Relaxed structures: P-3m1 Ta2C(0001) on P42/nmc Nb4O5(100)

11 cells of Ta2C(0001) on 3 of Nb4O5(100), with [14-50] along [01-1]; the film is strained by +5.0% and −0.6% in the plane and −1.2% along its normal. The learned potential PET-MAD placed the film on the substrate, for up to three pairs of terminations. DFT then relaxed up to 6 Å on each side of the interface, with the rest of the substrate held and the rest of the film rigid, and the same atoms of each slab alone.

The interface (33 C, 48 Nb, 60 O and 66 Ta atoms), relaxed in r2SCAN+rVV10:
207
Lattice="4.8001 6.6448 0 -9.6003 6.6448 0 0 0 40.32" pbc="T T F"
O -0.077 1.556 7.124
O -4.874 5.09 7.118
O -0.074 5.09 7.118
O -4.877 8.201 7.124
O -0.077 8.201 7.124
O -4.874 11.735 7.118
Nb -0.965 3.324 7.449
Nb -5.766 9.969 7.449
Nb -0.965 9.969 7.449
O -2.398 1.931 7.592
O -2.397 4.71 7.596
O 2.403 4.71 7.596
O -7.199 8.576 7.592
O -2.398 8.576 7.592
O -2.397 11.355 7.596
Nb -6.179 6.645 7.721
Nb -1.379 6.645 7.721
Nb 3.421 6.645 7.721
Nb -3.769 5.304 8.94
Nb 1.031 5.304 8.94
Nb -8.569 7.984 8.94
Nb -3.769 7.984 8.94
Nb 1.032 7.984 8.94
Nb -3.769 11.949 8.94
O -4.766 3.32 9.066
O 0.034 3.32 9.066
O -4.766 9.965 9.066
Nb -6.186 6.647 10.334
Nb -1.386 6.647 10.334
Nb 3.414 6.647 10.334
O -2.393 1.884 10.417
O -2.393 4.763 10.419
O 2.407 4.763 10.419
O -7.194 8.529 10.417
O -2.393 8.529 10.417
O -2.393 11.408 10.419
O 0.012 1.435 10.877
O -4.789 5.211 10.876
O 0.011 5.211 10.876
O -4.788 8.079 10.877
O 0.012 8.079 10.877
O -4.789 11.856 10.876
Nb -1.008 3.323 11.013
Nb -5.808 9.968 11.013
Nb -1.008 9.968 11.013
Nb 1.415 1.964 12.312
Nb -3.385 4.681 12.312
Nb 1.415 4.681 12.312
O -7.2 6.645 12.312
O -2.4 6.645 12.312
O 2.4 6.645 12.312
Nb -3.385 8.609 12.312
Nb 1.416 8.609 12.312
Nb -3.385 11.325 12.312
O 0 1.418 13.729
Nb -0.985 3.322 13.67
O -4.8 5.227 13.729
O 0 5.227 13.729
O -4.8 8.062 13.729
O 0 8.062 13.729
Nb -5.785 9.967 13.67
Nb -0.985 9.967 13.67
O -4.8 11.872 13.729
O -2.393 1.906 14.206
O -2.404 4.739 14.2
O 2.409 4.752 14.203
Nb -1.415 6.641 14.219
O -7.208 8.548 14.232
O -2.404 8.544 14.204
O -2.407 11.378 14.229
Nb -6.23 6.642 14.297
Nb 3.403 6.655 14.263
Nb -3.81 5.286 15.616
Nb 1.023 5.288 15.613
Nb -3.819 8 15.607
Nb 1.02 8.001 15.622
Nb 0.981 1.367 15.667
O -0.067 3.336 15.726
O -4.887 9.945 15.723
O -0.044 9.96 15.663
Nb -3.825 11.918 15.659
Nb -6.257 6.614 16.95
Nb -1.372 6.631 16.864
O -2.316 8.541 16.918
O -2.331 4.757 16.956
O 2.521 4.759 16.966
Nb 3.465 6.672 16.954
O -2.322 1.924 17.073
O -7.194 8.5 17.143
O -2.399 11.377 17.119
O -4.853 5.163 17.486
O 0 5.218 17.493
O -4.87 8.06 17.52
O -0.009 8.066 17.46
O -4.775 11.873 17.547
O 0.021 1.436 17.577
Nb -0.955 9.936 17.646
Nb -0.917 3.346 17.743
Nb -5.751 9.972 17.741
Nb -3.32 8.034 18.741
Nb -3.342 4.847 18.838
Nb 1.524 5.258 18.767
Nb 1.332 8.682 18.837
Nb 1.34 2.431 18.864
Nb -3.49 10.868 18.875
O -1.926 6.552 18.971
O 3.04 6.45 19.655
O -6.506 6.611 19.962
Ta -0.793 9.626 20.943
Ta -0.465 1.111 21.01
Ta -1.732 6.532 21.003
Ta -6.041 11.381 20.988
Ta -2.587 3.519 21.127
Ta 0.486 4.112 21.098
Ta -4.792 6.035 21.057
Ta 1.393 7.095 21.118
Ta -6.94 8.347 21.108
Ta -7.766 5.432 21.171
Ta -3.871 9.067 21.174
C -0.834 2.896 22.308
C 2.22 3.571 22.328
C -6.045 4.754 22.294
C 0.009 5.945 22.318
C -8.295 7.226 22.324
C -2.12 8.382 22.276
C 0.882 8.982 22.329
C -2.997 5.379 22.353
C 3.109 6.549 22.352
C -5.191 7.796 22.351
C -4.352 10.835 22.385
Ta -2.172 1.735 23.541
Ta 0.892 2.34 23.531
Ta -4.338 4.166 23.514
Ta -1.287 4.753 23.541
Ta 1.764 5.356 23.544
Ta -3.433 7.179 23.527
Ta -0.426 7.785 23.5
Ta -2.566 10.196 23.523
Ta -4.779 12.614 23.543
Ta -6.509 6.576 23.566
Ta -5.661 9.609 23.552
Ta -0.445 1.077 25.96
Ta -2.627 3.494 25.96
Ta 0.428 4.098 25.96
Ta -4.809 5.91 25.96
Ta -1.754 6.514 25.96
Ta 1.301 7.118 25.96
Ta -6.99 8.326 25.96
Ta -3.936 8.93 25.96
Ta -0.881 9.534 25.96
Ta -6.118 11.347 25.96
Ta -3.063 11.951 25.96
C -0.88 2.894 27.186
C 2.174 3.498 27.186
C -6.117 4.706 27.186
C -3.062 5.31 27.186
C -0.008 5.914 27.186
C 3.047 6.518 27.186
C -8.299 7.122 27.186
C -5.244 7.726 27.186
C -2.189 8.331 27.186
C 0.865 8.934 27.186
C -4.371 10.747 27.186
Ta -2.186 1.689 28.413
Ta 0.869 2.293 28.413
Ta -4.368 4.105 28.413
Ta -1.313 4.709 28.413
Ta 1.741 5.314 28.413
Ta -6.55 6.522 28.413
Ta -3.495 7.126 28.413
Ta -0.441 7.73 28.413
Ta -5.677 9.542 28.413
Ta -2.622 10.146 28.413
Ta -4.804 12.562 28.413
Ta -0.461 1.067 30.825
Ta -2.643 3.484 30.825
Ta 0.412 4.088 30.825
Ta -4.824 5.9 30.825
Ta -1.77 6.504 30.825
Ta 1.285 7.108 30.825
Ta -7.006 8.316 30.825
Ta -3.952 8.92 30.825
Ta -0.897 9.524 30.825
Ta -6.134 11.337 30.825
Ta -3.079 11.941 30.825
C -0.899 2.88 32.027
C 2.155 3.484 32.027
C -6.136 4.692 32.027
C -3.081 5.296 32.027
C -0.027 5.9 32.027
C 3.028 6.505 32.027
C -8.318 7.109 32.027
C -5.263 7.713 32.027
C -2.209 8.317 32.027
C 0.846 8.921 32.027
C -4.39 10.733 32.027
Ta -2.206 1.675 33.249
Ta 0.849 2.28 33.249
Ta -4.388 4.092 33.249
Ta -1.333 4.696 33.249
Ta 1.721 5.3 33.249
Ta -6.57 6.508 33.249
Ta -3.515 7.112 33.249
Ta -0.461 7.716 33.249
Ta -5.697 9.528 33.249
Ta -2.643 10.133 33.249
Ta -4.824 12.549 33.249

The slab of P42/nmc Nb4O5(100) alone (48 Nb and 60 O atoms), relaxed in r2SCAN+rVV10:
108
Lattice="4.8001 6.6448 0 -9.6003 6.6448 0 0 0 25.92" pbc="T T F"
O -0.077 1.556 6.629
O -4.874 5.09 6.623
O -0.074 5.09 6.623
O -4.877 8.201 6.629
O -0.077 8.201 6.629
O -4.874 11.735 6.623
Nb -0.965 3.324 6.954
Nb -5.766 9.969 6.954
Nb -0.965 9.969 6.954
O -2.398 1.931 7.097
O -2.397 4.71 7.101
O 2.403 4.71 7.101
O -7.199 8.576 7.097
O -2.398 8.576 7.097
O -2.397 11.355 7.101
Nb -6.179 6.645 7.227
Nb -1.379 6.645 7.227
Nb 3.421 6.645 7.227
Nb -3.769 5.304 8.445
Nb 1.031 5.304 8.445
Nb -8.569 7.984 8.445
Nb -3.769 7.984 8.445
Nb 1.032 7.984 8.445
Nb -3.769 11.949 8.445
O -4.766 3.32 8.571
O 0.034 3.32 8.571
O -4.766 9.965 8.571
Nb -6.186 6.647 9.839
Nb -1.386 6.647 9.839
Nb 3.414 6.647 9.839
O -2.393 1.884 9.922
O -2.393 4.763 9.924
O 2.407 4.763 9.924
O -7.194 8.529 9.922
O -2.393 8.529 9.922
O -2.393 11.408 9.924
O 0.012 1.435 10.382
O -4.789 5.211 10.381
O 0.011 5.211 10.381
O -4.788 8.079 10.382
O 0.012 8.079 10.382
O -4.789 11.856 10.381
Nb -1.008 3.323 10.518
Nb -5.808 9.968 10.518
Nb -1.008 9.968 10.518
Nb 1.415 1.964 11.817
Nb -3.385 4.681 11.817
Nb 1.415 4.681 11.817
O -7.2 6.645 11.817
O -2.4 6.645 11.817
O 2.4 6.645 11.817
Nb -3.385 8.609 11.817
Nb 1.416 8.609 11.817
Nb -3.385 11.325 11.817
O 0 1.418 13.234
Nb -0.985 3.322 13.175
O -4.8 5.227 13.234
O 0 5.227 13.234
O -4.8 8.062 13.234
O 0 8.062 13.234
Nb -5.785 9.967 13.175
Nb -0.985 9.967 13.175
O -4.8 11.872 13.234
O -2.398 1.893 13.725
O -2.389 4.753 13.715
O 2.412 4.754 13.715
O -7.198 8.538 13.724
O -2.398 8.538 13.724
O -2.389 11.398 13.715
Nb -6.229 6.649 13.761
Nb -1.43 6.649 13.76
Nb 3.371 6.65 13.761
Nb -3.807 5.286 15.098
Nb 0.994 5.285 15.098
Nb -8.59 8.005 15.139
Nb -3.79 8.006 15.139
Nb 1.01 8.005 15.14
Nb -3.808 11.932 15.098
O -0.037 3.308 15.233
O -4.838 9.951 15.233
O -0.036 9.954 15.231
O -2.325 4.686 16.432
O 2.475 4.685 16.432
O -2.325 11.329 16.429
O -2.3 1.899 16.486
Nb -6.196 6.603 16.462
Nb -1.397 6.604 16.463
Nb 3.405 6.603 16.465
O -7.1 8.545 16.483
O -2.3 8.545 16.484
O -4.699 5.204 17.017
O 0.1 5.202 17.019
O -4.699 11.847 17.019
O -0.008 1.438 17.165
Nb -0.937 3.362 17.2
O -4.809 8.081 17.167
O -0.009 8.084 17.165
Nb -5.738 10.006 17.199
Nb -0.94 10.011 17.198
Nb -3.186 8.084 18.249
Nb -3.149 4.94 18.315
Nb 1.649 4.938 18.316
Nb -7.987 8.09 18.251
Nb 1.612 8.087 18.251
Nb -3.146 11.585 18.316
O -8.045 6.555 19.418
O -3.242 6.552 19.42
O 1.547 6.551 19.418

The strained slab of P-3m1 Ta2C(0001) alone (33 C and 66 Ta atoms), relaxed in r2SCAN+rVV10:
99
Lattice="4.8001 6.6448 0 -9.6003 6.6448 0 0 0 25.6" pbc="T T F"
Ta -0.397 1.191 6.729
Ta -2.579 3.607 6.729
Ta 0.475 4.212 6.729
Ta -7.816 5.42 6.729
Ta -4.761 6.024 6.729
Ta -1.707 6.628 6.729
Ta 1.348 7.232 6.729
Ta -6.943 8.44 6.729
Ta -3.888 9.044 6.729
Ta -0.834 9.648 6.729
Ta -6.07 11.46 6.729
C -0.837 3.002 7.91
C 2.217 3.606 7.91
C -6.074 4.814 7.91
C -3.019 5.419 7.91
C 0.035 6.023 7.91
C 3.09 6.627 7.91
C -8.256 7.231 7.91
C -5.201 7.835 7.91
C -2.147 8.439 7.91
C 0.908 9.043 7.91
C -4.328 10.855 7.91
Ta -2.15 1.791 9.142
Ta 0.904 2.395 9.142
Ta -4.332 4.207 9.142
Ta -1.278 4.811 9.142
Ta 1.777 5.415 9.142
Ta -6.514 6.623 9.142
Ta -3.459 7.228 9.142
Ta -0.405 7.832 9.142
Ta -5.641 9.644 9.142
Ta -2.587 10.248 9.142
Ta -4.768 12.664 9.142
Ta -0.449 1.127 11.575
Ta -2.631 3.543 11.575
Ta 0.424 4.147 11.575
Ta -4.812 5.959 11.575
Ta -1.758 6.563 11.575
Ta 1.297 7.168 11.575
Ta -6.994 8.376 11.575
Ta -3.94 8.98 11.575
Ta -0.885 9.584 11.575
Ta -6.122 11.396 11.575
Ta -3.067 12 11.575
C -0.884 2.943 12.801
C 2.17 3.547 12.801
C -6.121 4.755 12.801
C -3.066 5.359 12.801
C -0.012 5.964 12.801
C 3.043 6.568 12.801
C -8.303 7.172 12.801
C -5.248 7.776 12.801
C -2.193 8.38 12.801
C 0.861 8.984 12.801
C -4.375 10.796 12.801
Ta -2.19 1.738 14.028
Ta 0.865 2.343 14.028
Ta -4.372 4.155 14.028
Ta -1.317 4.759 14.028
Ta 1.737 5.363 14.028
Ta -6.554 6.571 14.028
Ta -3.499 7.175 14.028
Ta -0.445 7.779 14.028
Ta -5.681 9.591 14.028
Ta -2.626 10.195 14.028
Ta -4.808 12.612 14.028
Ta -0.465 1.117 16.439
Ta -2.647 3.533 16.439
Ta 0.408 4.137 16.439
Ta -4.829 5.949 16.439
Ta -1.774 6.553 16.439
Ta 1.281 7.157 16.439
Ta -7.01 8.366 16.439
Ta -3.956 8.97 16.439
Ta -0.901 9.574 16.439
Ta -6.138 11.386 16.439
Ta -3.083 11.99 16.439
C -0.903 2.929 17.641
C 2.151 3.534 17.641
C -6.14 4.742 17.641
C -3.085 5.346 17.641
C -0.031 5.95 17.641
C 3.024 6.554 17.641
C -8.322 7.158 17.641
C -5.267 7.762 17.641
C -2.213 8.366 17.641
C 0.842 8.97 17.641
C -4.394 10.782 17.641
Ta -2.21 1.725 18.864
Ta 0.844 2.329 18.864
Ta -4.392 4.141 18.864
Ta -1.337 4.745 18.864
Ta 1.717 5.349 18.864
Ta -6.574 6.557 18.864
Ta -3.519 7.162 18.864
Ta -0.465 7.766 18.864
Ta -5.701 9.578 18.864
Ta -2.646 10.182 18.864
Ta -4.828 12.598 18.864

The interface (33 C, 48 Nb, 60 O and 66 Ta atoms), relaxed in r2SCAN+rVV10:
207
Lattice="4.8001 6.6448 0 -9.6003 6.6448 0 0 0 40.32" pbc="T T F"
O -7.424 8.257 6.746
O -2.624 8.257 6.746
O 2.177 8.257 6.746
O -2.609 5.024 6.76
O 2.191 5.024 6.76
O -2.609 11.669 6.76
Nb -6.469 6.647 7.041
Nb -1.669 6.647 7.041
Nb 3.131 6.647 7.041
Nb 1.038 1.439 8.34
O -4.585 3.322 8.34
O 0.215 3.322 8.34
Nb -3.761 5.188 8.342
Nb 1.039 5.188 8.342
Nb -3.762 8.084 8.34
Nb 1.038 8.084 8.34
O -4.585 9.966 8.34
Nb -3.761 11.833 8.342
Nb -6.201 6.65 9.7
Nb -1.4 6.65 9.7
Nb 3.4 6.65 9.7
O -2.407 1.901 9.759
O -2.403 4.748 9.76
O 2.397 4.748 9.76
O -7.207 8.546 9.759
O -2.407 8.546 9.759
O -2.403 11.393 9.76
O -0.015 1.419 10.286
Nb -0.939 3.323 10.299
O -4.816 5.228 10.285
O -0.016 5.228 10.285
O -4.815 8.064 10.286
O -0.015 8.064 10.286
Nb -5.739 9.968 10.299
Nb -0.939 9.968 10.299
O -4.816 11.872 10.285
Nb -3.381 4.686 11.671
Nb 1.419 4.686 11.671
O -7.205 6.644 11.668
O -2.405 6.644 11.668
O 2.395 6.644 11.668
Nb -8.181 8.603 11.671
Nb -3.381 8.603 11.671
Nb 1.419 8.603 11.671
Nb -3.381 11.33 11.671
Nb -0.985 3.322 13.021
Nb -5.785 9.967 13.021
Nb -0.985 9.967 13.021
O 0 1.418 13.081
O -4.8 5.227 13.081
O 0 5.227 13.081
O -4.8 8.062 13.081
O 0 8.062 13.081
O -4.8 11.872 13.081
O -2.4 1.905 13.568
O -2.4 4.74 13.568
O 2.4 4.74 13.568
Nb -6.216 6.645 13.627
Nb -1.415 6.645 13.627
Nb 3.385 6.645 13.627
O -7.2 8.55 13.568
O -2.4 8.55 13.568
O -2.4 11.385 13.568
Nb 0.971 1.343 14.977
O -0.04 3.296 15.015
Nb -3.829 5.295 15.003
Nb 0.985 5.287 14.978
Nb -3.814 7.971 15.007
Nb 0.988 7.997 14.972
O -4.807 9.947 14.998
O -0.021 9.973 15.005
Nb -3.813 11.955 14.961
Nb -6.219 6.602 16.338
Nb -1.397 6.646 16.288
O -2.428 1.913 16.415
O 2.357 4.697 16.368
Nb 3.326 6.617 16.37
O -7.243 8.543 16.402
O -2.418 11.331 16.373
O -2.445 4.822 16.534
O -2.446 8.433 16.522
O 0.015 5.205 16.845
O 0 8.065 16.82
Nb -5.816 10.003 16.802
O -4.811 11.89 16.814
O -0.032 1.418 16.917
Nb -1.023 3.366 16.889
O -4.797 5.2 16.942
O -4.861 8.056 16.874
Nb -1 9.921 16.927
O 2.1 6.55 18.155
O -7.18 6.594 18.313
Nb -8.099 8.241 18.308
Nb -3.417 11.237 18.274
Nb 1.452 8.439 18.38
Nb -3.344 4.835 18.482
Nb -3.633 8.615 18.451
Nb 1.202 4.781 18.613
O -2.912 6.68 19.283
Nb -1.184 3.029 19.372
O -0.186 7.905 19.393
Nb -0.97 9.809 19.376
Nb -5.992 10.212 19.38
O -4.792 11.953 19.467
O 0.039 1.365 19.807
O -5.151 8.224 19.753
O -4.859 5.036 19.857
O 0.711 5.67 20.35
Ta -6.022 6.062 21.309
Ta -2.846 6.811 21.299
Ta 0.146 7.479 21.345
Ta 1.381 2.001 21.353
Ta -3.723 3.747 21.391
Ta -4.314 12.117 21.401
Ta -1.559 1.35 21.468
Ta -0.662 4.433 21.476
Ta 2.314 4.96 21.535
Ta -5.062 9.125 21.585
Ta -2.107 9.797 21.606
C 0.167 0.682 22.646
C -4.213 5.593 22.557
C -1.171 6.235 22.625
C -6.452 7.936 22.6
C -2.031 3.145 22.678
C 1.03 3.754 22.69
C 1.856 6.82 22.673
C -3.348 8.512 22.737
C -0.286 9.227 22.704
C -2.501 11.656 22.675
C -5.524 10.991 22.768
Ta -2.491 4.973 23.84
Ta -0.303 2.555 23.864
Ta -5.507 4.383 23.868
Ta 0.553 5.598 23.892
Ta 3.627 6.177 23.902
Ta -7.742 6.778 23.86
Ta -4.687 7.328 23.86
Ta -1.594 7.971 23.888
Ta 1.442 8.606 23.894
Ta -6.86 9.779 23.907
Ta -3.778 10.405 23.93
Ta -1.646 1.279 26.311
Ta -3.828 3.696 26.311
Ta -0.773 4.3 26.311
Ta 2.281 4.904 26.311
Ta -6.01 6.112 26.311
Ta -2.955 6.716 26.311
Ta 0.099 7.32 26.311
Ta -8.192 8.528 26.311
Ta -5.137 9.132 26.311
Ta -2.083 9.736 26.311
Ta -4.264 12.153 26.311
C 0.1 0.68 27.537
C -2.082 3.096 27.537
C 0.973 3.7 27.537
C -4.263 5.512 27.537
C -1.209 6.116 27.537
C 1.846 6.72 27.537
C -6.445 7.928 27.537
C -3.391 8.533 27.537
C -0.336 9.137 27.537
C -5.573 10.949 27.537
C -2.518 11.553 27.537
Ta -0.333 2.495 28.764
Ta -5.569 4.307 28.764
Ta -2.514 4.912 28.764
Ta 0.54 5.516 28.764
Ta 3.595 6.12 28.764
Ta -7.751 6.724 28.764
Ta -4.696 7.328 28.764
Ta -1.642 7.932 28.764
Ta 1.413 8.536 28.764
Ta -6.878 9.744 28.764
Ta -3.824 10.348 28.764
Ta -1.662 1.269 31.175
Ta -3.844 3.686 31.175
Ta -0.789 4.29 31.175
Ta 2.265 4.894 31.175
Ta -6.026 6.102 31.175
Ta -2.971 6.706 31.175
Ta 0.083 7.31 31.175
Ta -8.208 8.518 31.175
Ta -5.153 9.122 31.175
Ta -2.098 9.726 31.175
Ta -4.28 12.143 31.175
C 0.081 0.666 32.378
C -2.101 3.082 32.378
C 0.954 3.686 32.378
C -4.283 5.498 32.378
C -1.228 6.103 32.378
C 1.827 6.707 32.378
C -6.465 7.915 32.378
C -3.41 8.519 32.378
C -0.355 9.123 32.378
C -5.592 10.935 32.378
C -2.537 11.539 32.378
Ta -0.353 2.482 33.6
Ta -5.589 4.294 33.6
Ta -2.535 4.898 33.6
Ta 0.52 5.502 33.6
Ta 3.575 6.106 33.6
Ta -7.771 6.71 33.6
Ta -4.717 7.314 33.6
Ta -1.662 7.918 33.6
Ta 1.393 8.522 33.6
Ta -6.898 9.73 33.6
Ta -3.844 10.335 33.6

The interface (33 C, 48 Nb, 60 O and 66 Ta atoms), relaxed in r2SCAN+rVV10:
207
Lattice="4.8001 6.6448 0 -9.6003 6.6448 0 0 0 40.32" pbc="T T F"
O -8.12 6.622 6.783
O -3.32 6.622 6.783
O 1.48 6.622 6.783
Nb -3.253 4.892 7.739
Nb 1.548 4.892 7.739
Nb -8.05 8.342 7.744
Nb -3.25 8.342 7.744
Nb 1.55 8.342 7.744
Nb -3.253 11.537 7.739
Nb -0.889 3.324 8.831
Nb -5.69 9.969 8.831
Nb -0.889 9.969 8.831
O 0.016 1.414 8.981
O -4.779 5.229 8.983
O 0.021 5.229 8.983
O -4.784 8.059 8.981
O 0.017 8.059 8.981
O -4.779 11.874 8.983
O -2.324 1.943 9.561
O -2.328 4.702 9.557
O 2.473 4.702 9.557
Nb -6.242 6.644 9.623
Nb -1.442 6.644 9.623
Nb 3.358 6.644 9.623
O -7.124 8.588 9.561
O -2.324 8.588 9.561
O -2.328 11.347 9.557
O -0.112 3.321 10.808
O -4.912 9.966 10.808
O -0.112 9.966 10.808
Nb -3.812 5.282 10.922
Nb 0.989 5.282 10.922
Nb -8.612 8.006 10.92
Nb -3.811 8.006 10.92
Nb 0.989 8.006 10.92
Nb -3.812 11.927 10.922
O -2.402 1.902 12.323
O -2.4 4.745 12.325
O 2.4 4.745 12.325
Nb -6.224 6.647 12.258
Nb -1.423 6.647 12.258
Nb 3.377 6.647 12.258
O -7.202 8.547 12.323
O -2.402 8.547 12.323
O -2.4 11.39 12.325
O 0 1.418 12.798
O -4.8 5.227 12.798
O 0 5.227 12.798
O -4.8 8.062 12.798
O 0 8.062 12.798
O -4.8 11.872 12.798
Nb -0.985 3.322 12.857
Nb -5.785 9.967 12.857
Nb -0.985 9.967 12.857
Nb 1.415 1.964 14.215
Nb -3.385 4.681 14.215
Nb 1.415 4.681 14.215
O -7.2 6.645 14.215
O -2.4 6.645 14.215
O 2.4 6.645 14.215
Nb -3.385 8.609 14.215
Nb 1.416 8.609 14.215
Nb -3.385 11.325 14.215
Nb -0.969 3.333 15.523
Nb -1.025 9.949 15.519
Nb -5.813 9.964 15.548
O -4.823 5.185 15.625
O 0.009 5.229 15.619
O -4.846 8.032 15.603
O -0.008 8.072 15.615
O 0.003 1.454 15.66
O -4.824 11.866 15.662
O -2.418 1.948 16.108
O -2.387 4.73 16.112
O 2.393 4.805 16.125
Nb -1.406 6.633 16.127
O -7.186 8.494 16.108
O -2.43 8.508 16.059
Nb -6.248 6.575 16.198
Nb 3.37 6.699 16.182
O -2.44 11.346 16.167
O -4.77 3.318 17.466
Nb -3.775 5.242 17.536
Nb 1.013 5.437 17.538
Nb -3.879 7.94 17.476
O 0.459 3.4 17.613
Nb -8.541 7.979 17.572
Nb 0.987 8.064 17.556
Nb -3.895 11.943 17.597
O -4.85 9.915 17.711
O -2.396 8.561 18.568
Nb -1.509 6.719 18.758
Nb 3.338 6.862 18.849
Nb -6.23 6.497 18.934
O -7.026 8.427 18.859
O -2.346 4.843 19.031
O -2.562 11.267 19.049
Nb -0.865 3.397 19.059
O -2.449 2.089 19.18
O 2.186 5.147 19.213
Nb -1.119 9.927 19.162
Nb -6.235 10.218 19.161
O -4.778 5.014 19.369
O -0.095 8.078 19.413
O -4.924 12.094 19.426
O 0.096 1.516 19.509
O -4.528 7.66 19.472
O -0.133 5.379 19.706
Ta 1.525 5.477 21.204
Ta -1.664 5.115 21.308
Ta -3.863 7.567 21.327
Ta -2.513 2.066 21.351
Ta 0.581 2.595 21.372
Ta -4.691 4.578 21.427
Ta -0.723 8.231 21.417
Ta -5.026 12.838 21.407
Ta -2.854 10.621 21.457
Ta -6.86 6.973 21.643
Ta -5.947 9.946 21.705
C 0.117 4.472 22.54
C 1.018 7.477 22.518
C -0.793 1.45 22.564
C -2.928 3.883 22.587
C -2.044 6.937 22.593
C 3.203 5.125 22.707
C -8.126 5.719 22.745
C -5.084 6.353 22.696
C -4.136 9.329 22.693
C -1.166 9.976 22.701
C -7.306 8.729 22.773
Ta -1.189 3.291 23.819
Ta -3.319 5.7 23.836
Ta -0.296 6.304 23.764
Ta 2.701 6.898 23.8
Ta 1.825 3.909 23.89
Ta -6.387 5.109 23.92
Ta -8.658 7.527 23.909
Ta -2.459 8.701 23.869
Ta 0.59 9.341 23.858
Ta -4.638 11.166 23.931
Ta -5.489 8.13 23.953
Ta -2.523 2.017 26.301
Ta 0.532 2.621 26.301
Ta -4.705 4.433 26.301
Ta -1.65 5.037 26.301
Ta 1.404 5.641 26.301
Ta 4.459 6.246 26.301
Ta -6.887 6.85 26.301
Ta -3.832 7.454 26.301
Ta -0.778 8.058 26.301
Ta -6.014 9.87 26.301
Ta -2.959 10.474 26.301
C -0.777 1.417 27.526
C -2.959 3.833 27.526
C 0.096 4.438 27.526
C 3.151 5.042 27.526
C -5.14 6.25 27.526
C -2.086 6.854 27.526
C 0.969 7.458 27.526
C -7.322 8.666 27.526
C -4.268 9.27 27.526
C -1.213 9.874 27.526
C -3.395 12.29 27.526
Ta -1.21 3.233 28.753
Ta 1.845 3.837 28.753
Ta -6.446 5.045 28.753
Ta -3.392 5.649 28.753
Ta -0.337 6.253 28.753
Ta 2.718 6.857 28.753
Ta -8.628 7.461 28.753
Ta -5.573 8.065 28.753
Ta -2.519 8.669 28.753
Ta 0.536 9.274 28.753
Ta -4.701 11.086 28.753
Ta -2.539 2.007 31.165
Ta 0.516 2.611 31.165
Ta -4.721 4.423 31.165
Ta -1.666 5.027 31.165
Ta 1.388 5.631 31.165
Ta 4.443 6.236 31.165
Ta -6.903 6.84 31.165
Ta -3.848 7.444 31.165
Ta -0.793 8.048 31.165
Ta -6.03 9.86 31.165
Ta -2.975 10.464 31.165
C -0.796 1.403 32.367
C -2.978 3.82 32.367
C 0.077 4.424 32.367
C 3.131 5.028 32.367
C -5.16 6.236 32.367
C -2.105 6.84 32.367
C 0.95 7.444 32.367
C -7.341 8.652 32.367
C -4.287 9.256 32.367
C -1.232 9.86 32.367
C -3.414 12.277 32.367
Ta -1.23 3.219 33.589
Ta 1.825 3.823 33.589
Ta -6.466 5.031 33.589
Ta -3.412 5.636 33.589
Ta -0.357 6.24 33.589
Ta 2.698 6.844 33.589
Ta -8.648 7.448 33.589
Ta -5.594 8.052 33.589
Ta -2.539 8.656 33.589
Ta 0.516 9.26 33.589
Ta -4.721 11.072 33.589
